Relaxed point defects in TiScSb (P4/nmm)

Each is one defect in a periodic cell, named by the atoms that it adds and removes. Nearby atoms may have rearranged, and its site needn't be the most stable one. Unless it was free, the lattice is the bulk crystal's, which may come from another functional.

One Sc vacancy (Sb16Sc15Ti16, net moment 0.9 μB), relaxed in r2SCAN+rVV10:
47
Lattice="4.0721 4.0026 -7.6165 4.0721 4.0256 7.6287 8.1443 -8.0283 -0.0123" pbc="T T T"
Ti 9.171 -1.029 -7.612
Sb 11.23 -1.054 -5.589
Sb 7.127 -1.016 -5.604
Sb 3.1 3.048 -5.58
Sb 7.079 3.052 -5.583
Sc 9.145 -3.031 -4.996
Sc 5.092 0.969 -4.988
Sc 9.157 0.991 -4.993
Sc 7.121 -1.004 -2.657
Sc 11.182 -5.028 -2.641
Sc 11.181 -0.983 -2.643
Sc 7.146 3.001 -2.641
Sb 5.095 5.017 -2.061
Sb 9.164 -3.013 -2.042
Sb 5.094 1.009 -2.036
Sb 9.159 1 -2.03
Ti 9.165 -5.021 0.011
Ti 3.057 -2.979 -0.009
Ti 7.121 -3.011 -0.016
Ti 11.209 -3.008 -0.023
Ti 5.075 -1.019 0.014
Ti 9.164 -1.028 0.004
Ti 13.25 -1.029 0.013
Ti 3.068 1.028 -0.01
Ti 7.12 1.019 -0.013
Ti 11.203 1.007 -0.017
Ti 5.084 3.011 0.013
Ti 9.158 3.008 0.011
Ti 7.117 5.051 -0.002
Ti 9.162 7.005 0.022
Sb 7.126 -1.005 2.021
Sb 11.198 -1.008 2.025
Sb 3.027 2.98 2.04
Sb 7.123 3.016 2.028
Sc 9.16 -3.005 2.626
Sc 5.109 0.999 2.632
Sc 5.096 5.019 2.645
Sc 9.161 1 2.654
Sc 11.217 -4.978 4.975
Sc 7.125 -0.987 4.965
Sc 11.197 -0.989 4.976
Sc 7.13 3.03 4.975
Sb 9.159 -3.005 5.577
Sb 5.088 1.016 5.581
Sb 9.159 1.012 5.599
Sb 5.094 5.029 5.624
Ti 11.187 -2.986 7.603

One Ti vacancy (Sb16Sc16Ti15, net moment 0.3 μB), relaxed in r2SCAN+rVV10:
47
Lattice="4.0721 4.0026 -7.6165 4.0721 4.0256 7.6287 8.1443 -8.0283 -0.0123" pbc="T T T"
Sb 7.125 -1.027 -5.592
Sb 11.2 -1.014 -5.599
Sb 3.057 2.99 -5.582
Sb 7.126 3.003 -5.623
Sc 9.167 -3.031 -4.975
Sc 9.148 0.99 -4.971
Sc 5.105 4.999 -4.979
Sc 5.117 0.993 -4.942
Sc 11.199 -0.993 -2.657
Sc 7.113 2.992 -2.666
Sc 7.112 -0.991 -2.644
Sc 3.057 3.009 -2.625
Sb 9.164 -3.005 -2.037
Sb 13.241 -3.003 -2.045
Sb 5.07 0.999 -1.976
Sb 9.16 0.999 -2.024
Ti 9.163 -5.017 0.002
Ti 7.125 -3.003 -0.021
Ti 11.203 -2.948 -0.027
Ti 5.073 -1.026 0.009
Ti 9.159 -1.017 0.009
Ti 13.241 -1.02 0.01
Ti 7.134 1.025 -0.001
Ti 11.197 1.007 -0.013
Ti 5.094 3.017 0.015
Ti 9.16 2.992 0.02
Ti 13.234 2.989 0.019
Ti 7.128 5.029 -0.008
Ti 11.194 4.999 -0.005
Ti 9.175 6.998 0.022
Sb 7.123 -1.006 2.024
Sb 11.198 -0.994 2.036
Sb 3.056 3 1.98
Sb 7.126 3.022 2.04
Sc 9.177 -3.023 2.646
Sc 5.077 1 2.641
Sc 13.209 -3.023 2.675
Sc 9.156 0.997 2.656
Sc 11.213 -4.982 4.94
Sc 7.124 -1.002 4.969
Sc 11.21 -1.001 4.979
Sc 7.124 3.024 4.99
Sb 9.164 -3.005 5.592
Sb 5.086 1.003 5.59
Sb 9.158 1.002 5.597
Sb 5.111 5.022 5.652
Ti 11.19 -2.991 7.614

One Sb vacancy (Sb15Sc16Ti16, net moment 2.4 μB), relaxed in r2SCAN+rVV10:
47
Lattice="4.0721 4.0026 -7.6165 4.0721 4.0256 7.6287 8.1443 -8.0283 -0.0123" pbc="T T T"
Sb 7.137 -1.027 -5.599
Sb 11.18 -1.037 -5.594
Sb 3.056 3 -5.578
Sb 7.145 3.028 -5.587
Sc 9.16 -3.046 -4.966
Sc 5.121 1.007 -4.971
Sc 9.162 0.986 -4.975
Sc 5.089 5.004 -4.875
Sc 7.101 -0.98 -2.651
Sc 11.241 -4.905 -2.618
Sc 11.223 -1.104 -2.622
Sc 7.092 3.122 -2.61
Sb 9.106 -3.02 -2.029
Sb 9.161 0.997 -2.036
Sb 5.094 1.066 -2.034
Ti 9.135 -5.058 0.011
Ti 3.074 -2.99 0.001
Ti 7.102 -3.001 0
Ti 11.124 -2.992 -0.02
Ti 13.24 -1.192 -0.037
Ti 1.046 -0.996 0.02
Ti 5.089 -0.99 -0.002
Ti 9.133 -1.008 0.012
Ti 11.205 0.966 -0.009
Ti 15.262 0.97 -0.009
Ti 3.073 1.068 -0.014
Ti 7.108 1.064 -0.013
Ti 9.189 2.98 0.01
Ti 13.231 2.977 0.002
Ti 5.094 3.139 -0.023
Ti 7.202 5.055 -0.008
Sb 11.189 -5.009 2.029
Sb 7.112 -0.988 2.025
Sb 11.19 -1.016 2.034
Sb 7.143 3.03 2.037
Sc 9.133 -3.033 2.655
Sc 5.092 1.035 2.654
Sc 9.163 0.994 2.653
Sc 5.09 5.009 2.653
Sc 7.156 -1.017 4.974
Sc 11.16 -1.021 4.977
Sc 3.026 2.931 5.008
Sc 7.154 3.054 4.98
Sb 9.159 -3.075 5.592
Sb 5.145 1.019 5.594
Sb 9.16 1.014 5.602
Sb 5.091 5.027 5.597
